Relaxed structures: Fm-3m CaS(100) on P42/nmc Zn3P2(001)

4 cells of CaS(100) on 1 of Zn3P2(001), with [01-1] along [100]; the film is strained by −0.5% and −0.5% in the plane and +0.4% along its normal. The learned potential PET-MAD placed the film on the substrate, for up to three pairs of terminations. DFT then relaxed up to 6 Å on each side of the interface, with the rest of the substrate held and the rest of the film rigid, and the same atoms of each slab alone.

The interface (28 Ca, 32 P, 28 S and 48 Zn atoms), relaxed in r2SCAN+rVV10:
136
Lattice="7.9961 0 0 0 7.9961 0 0 0 57.6" pbc="T T F"
Zn 3.955 2.055 7.156
Zn 3.955 5.951 7.163
P 4.019 0.007 7.801
P 3.979 4.002 8.072
Zn 2.386 0.01 9.495
Zn 5.632 7.995 9.505
Zn 2.355 3.998 9.802
Zn 5.621 3.991 9.788
P 1.954 1.931 10.682
P 6.042 1.932 10.681
P 1.967 6.073 10.672
P 6.049 6.056 10.67
Zn 3.997 2.2 11.916
Zn 0.009 5.717 11.935
Zn 4.007 5.79 11.91
Zn -0.001 2.267 11.95
Zn 1.973 7.982 12.386
Zn 6.023 7.983 12.385
P 0 0 13.545
P 3.998 0 13.454
P 3.998 3.998 13.468
P 0 3.998 13.559
Zn 2.025 3.998 14.677
Zn 5.971 3.998 14.677
Zn 3.998 1.739 15.026
Zn 3.998 6.257 15.026
Zn 0 1.738 15.127
Zn 0 6.259 15.127
P 2.03 2.03 16.333
P 5.967 2.03 16.333
P 2.03 5.967 16.333
P 5.967 5.967 16.333
Zn 1.738 0 17.54
Zn 6.259 0 17.54
Zn 1.739 3.998 17.64
Zn 6.257 3.998 17.64
Zn 3.998 2.025 17.989
Zn 3.998 5.971 17.989
P 0 0 19.122
P 3.998 0 19.107
P 0 3.998 19.212
P 3.998 3.998 19.198
Zn 0 1.973 20.33
Zn 0 6.023 20.33
Zn 2.259 0 20.679
Zn 5.737 0 20.679
Zn 2.261 3.998 20.78
Zn 5.736 3.998 20.78
P 1.969 1.969 21.986
P 6.028 1.969 21.986
P 1.969 6.028 21.986
P 6.028 6.028 21.986
Zn 3.998 2.261 23.193
Zn 3.998 5.736 23.193
Zn 0 2.259 23.294
Zn 0 5.737 23.294
Zn 1.973 0 23.642
Zn 6.023 0 23.642
P 3.998 0 24.76
P 3.991 3.997 24.762
P 7.992 3.997 24.844
P -0.001 7.995 24.865
Zn 2.019 3.981 25.932
Zn 5.967 3.981 25.924
Zn 4.001 1.705 26.383
Zn 0.011 1.786 26.441
Zn 0.011 6.198 26.434
Zn 4.001 6.271 26.368
P 2.068 5.959 27.648
P 5.942 5.952 27.646
P 2.066 2.031 27.656
P 5.942 2.04 27.654
Zn 1.569 7.99 28.598
Zn 6.458 7.991 28.58
Zn 1.656 3.999 28.768
Zn 6.412 3.999 28.777
P 0.031 7.992 30.372
P 0.073 3.995 30.459
Zn 7.35 1.986 31.142
Zn 7.349 6.002 31.143
Ca 0.658 7.99 33.331
S 2.605 1.993 33.382
S 6.53 1.988 33.38
Ca 0.653 3.992 33.352
Ca 4.527 3.991 33.405
S 2.605 5.991 33.382
S 6.53 5.996 33.381
Ca 4.526 7.99 33.406
Ca 2.585 1.991 36.2
Ca 6.595 1.99 36.224
S 0.582 3.991 36.204
S 4.598 3.991 36.207
Ca 2.585 5.99 36.2
Ca 6.595 5.991 36.224
S 0.583 7.989 36.196
S 4.596 7.989 36.209
S 2.589 1.991 39.048
S 6.587 1.991 39.048
Ca 0.59 3.99 39.048
Ca 4.588 3.99 39.048
S 2.589 5.989 39.048
S 6.587 5.989 39.048
Ca 0.59 7.988 39.048
Ca 4.588 7.988 39.048
Ca 2.589 1.991 41.903
Ca 6.587 1.991 41.903
S 0.59 3.99 41.903
S 4.588 3.99 41.903
Ca 2.589 5.989 41.903
Ca 6.587 5.989 41.903
S 0.59 7.988 41.903
S 4.588 7.988 41.903
S 2.589 1.991 44.758
S 6.587 1.991 44.758
Ca 0.59 3.99 44.758
Ca 4.588 3.99 44.758
S 2.589 5.989 44.758
S 6.587 5.989 44.758
Ca 0.59 7.988 44.758
Ca 4.588 7.988 44.758
Ca 2.591 1.99 47.619
Ca 6.589 1.99 47.619
S 0.591 3.99 47.584
S 4.588 3.99 47.584
Ca 2.591 5.988 47.619
Ca 6.589 5.988 47.619
S 0.591 7.988 47.584
S 4.588 7.988 47.584
Ca 0.593 3.988 50.383
Ca 4.591 3.988 50.383
Ca 0.593 7.986 50.383
Ca 4.591 7.986 50.383
S 2.592 1.989 50.465
S 6.59 1.989 50.465
S 2.592 5.987 50.465
S 6.59 5.987 50.465

The strained slab of Fm-3m CaS(100) alone (28 Ca and 28 S atoms), relaxed in r2SCAN+rVV10:
56
Lattice="7.9961 0 0 0 7.9961 0 0 0 30.24" pbc="T T F"
S 2.597 1.985 6.556
S 6.595 1.986 6.556
Ca 4.596 3.984 6.65
S 2.597 5.984 6.556
S 6.595 5.984 6.556
Ca 0.598 7.983 6.65
Ca 4.596 7.982 6.65
Ca 0.598 3.984 6.65
Ca 2.597 1.986 9.412
Ca 6.595 1.986 9.411
S 0.598 3.985 9.433
S 4.596 3.985 9.433
Ca 2.597 5.984 9.411
Ca 6.595 5.984 9.411
S 0.598 7.984 9.433
S 4.596 7.984 9.433
S 2.597 1.988 12.266
S 6.595 1.988 12.266
Ca 0.598 3.987 12.266
Ca 4.596 3.987 12.266
S 2.597 5.986 12.266
S 6.595 5.986 12.266
Ca 0.598 7.985 12.266
Ca 4.596 7.985 12.266
Ca 2.597 1.988 15.121
Ca 6.595 1.988 15.121
S 0.598 3.987 15.121
S 4.596 3.987 15.121
Ca 2.597 5.986 15.121
Ca 6.595 5.986 15.121
S 0.598 7.985 15.121
S 4.596 7.985 15.121
S 2.597 1.988 17.976
S 6.595 1.988 17.976
Ca 0.598 3.987 17.976
Ca 4.596 3.987 17.976
S 2.597 5.986 17.976
S 6.595 5.986 17.976
Ca 0.598 7.985 17.976
Ca 4.596 7.985 17.976
Ca 2.598 1.987 20.837
Ca 6.597 1.987 20.837
S 0.598 3.986 20.802
S 4.596 3.986 20.802
Ca 2.598 5.985 20.837
Ca 6.597 5.985 20.837
S 0.598 7.984 20.802
S 4.596 7.984 20.802
Ca 0.601 3.984 23.601
Ca 4.599 3.984 23.601
Ca 0.601 7.982 23.601
Ca 4.599 7.982 23.601
S 2.6 1.986 23.683
S 6.598 1.986 23.683
S 2.6 5.984 23.683
S 6.598 5.984 23.683

The interface (28 Ca, 32 P, 28 S and 48 Zn atoms), relaxed in r2SCAN+rVV10:
136
Lattice="7.9961 0 0 0 7.9961 0 0 0 56" pbc="T T F"
P 7.993 0.004 6.594
P 7.992 4 6.729
Zn 7.965 1.978 7.724
Zn 7.981 6.024 7.724
Zn 1.621 0.005 8.368
Zn 6.363 0.002 8.375
Zn 1.565 3.997 8.572
Zn 6.416 4 8.577
P 2.014 1.952 9.623
P 5.978 1.953 9.628
P 2.012 6.046 9.617
P 5.979 6.045 9.627
Zn 3.991 5.737 10.844
Zn 0.001 2.228 10.923
Zn 3.992 2.251 10.853
Zn 0.004 5.765 10.922
Zn 1.975 7.991 11.29
Zn 6.022 7.989 11.291
P 3.998 0 12.392
P 3.998 3.998 12.406
P 0 0 12.482
P 0 3.998 12.497
Zn 2.025 3.998 13.615
Zn 5.971 3.998 13.615
Zn 3.998 1.739 13.963
Zn 3.998 6.257 13.963
Zn 0 1.738 14.064
Zn 0 6.259 14.064
P 2.03 2.03 15.271
P 5.967 2.03 15.271
P 2.03 5.967 15.271
P 5.967 5.967 15.271
Zn 1.738 0 16.477
Zn 6.259 0 16.477
Zn 1.739 3.998 16.578
Zn 6.257 3.998 16.578
Zn 3.998 2.025 16.927
Zn 3.998 5.971 16.927
P 3.998 0 18.045
P 0 0 18.059
P 3.998 3.998 18.136
P 0 3.998 18.15
Zn 0 1.973 19.268
Zn 0 6.023 19.268
Zn 2.259 0 19.617
Zn 5.737 0 19.617
Zn 2.261 3.998 19.717
Zn 5.736 3.998 19.717
P 1.969 1.969 20.924
P 6.028 1.969 20.924
P 1.969 6.028 20.924
P 6.028 6.028 20.924
Zn 3.998 2.261 22.13
Zn 3.998 5.736 22.13
Zn 0 2.259 22.231
Zn 0 5.737 22.231
Zn 1.973 0 22.58
Zn 6.023 0 22.58
P 3.998 0 23.698
P 3.996 3.998 23.711
P 0.002 -0.001 23.774
P 7.99 3.998 23.77
Zn 2.006 4.005 24.858
Zn 5.982 4.005 24.868
Zn 4.009 1.765 25.308
Zn 4.009 6.236 25.311
Zn 0.002 1.741 25.358
Zn 0.002 6.262 25.364
P 1.974 2.04 26.576
P 6.034 2.031 26.581
P 1.974 5.956 26.58
P 6.033 5.963 26.585
Zn 2.481 0.002 27.518
Zn 5.54 0.001 27.537
Zn 2.441 3.997 27.707
Zn 5.619 3.995 27.699
P 4.025 7.993 29.332
P 4.066 3.994 29.418
Zn 3.35 1.986 30.104
Zn 3.351 6.002 30.103
S 2.536 1.989 32.344
S 6.607 1.994 32.342
Ca 4.654 3.993 32.311
S 2.536 5.998 32.344
S 6.607 5.992 32.342
Ca 4.66 7.991 32.291
Ca 0.534 3.993 32.364
Ca 0.532 7.991 32.368
Ca 2.6 1.992 35.186
Ca 6.586 1.993 35.16
S 0.602 3.993 35.168
S 4.583 3.993 35.165
Ca 2.6 5.993 35.185
Ca 6.586 5.992 35.16
S 0.601 7.991 35.171
S 4.584 7.991 35.157
S 2.592 1.993 38.01
S 6.59 1.993 38.01
Ca 0.593 3.992 38.01
Ca 4.591 3.992 38.01
S 2.592 5.991 38.01
S 6.59 5.991 38.01
Ca 0.593 7.99 38.01
Ca 4.591 7.99 38.01
Ca 2.592 1.993 40.864
Ca 6.59 1.993 40.864
S 0.593 3.992 40.864
S 4.591 3.992 40.864
Ca 2.592 5.991 40.864
Ca 6.59 5.991 40.864
S 0.593 7.99 40.864
S 4.591 7.99 40.864
S 2.592 1.993 43.719
S 6.59 1.993 43.719
Ca 0.593 3.992 43.719
Ca 4.591 3.992 43.719
S 2.592 5.991 43.719
S 6.59 5.991 43.719
Ca 0.593 7.99 43.719
Ca 4.591 7.99 43.719
S 0.593 3.992 46.546
S 4.591 3.992 46.546
S 0.593 7.99 46.546
S 4.591 7.99 46.546
Ca 2.594 1.992 46.581
Ca 6.592 1.992 46.581
Ca 2.594 5.99 46.581
Ca 6.592 5.99 46.581
Ca 0.596 3.99 49.345
Ca 4.594 3.99 49.345
Ca 0.596 7.988 49.345
Ca 4.594 7.988 49.345
S 2.595 1.991 49.426
S 6.593 1.991 49.426
S 2.595 5.989 49.426
S 6.593 5.989 49.426
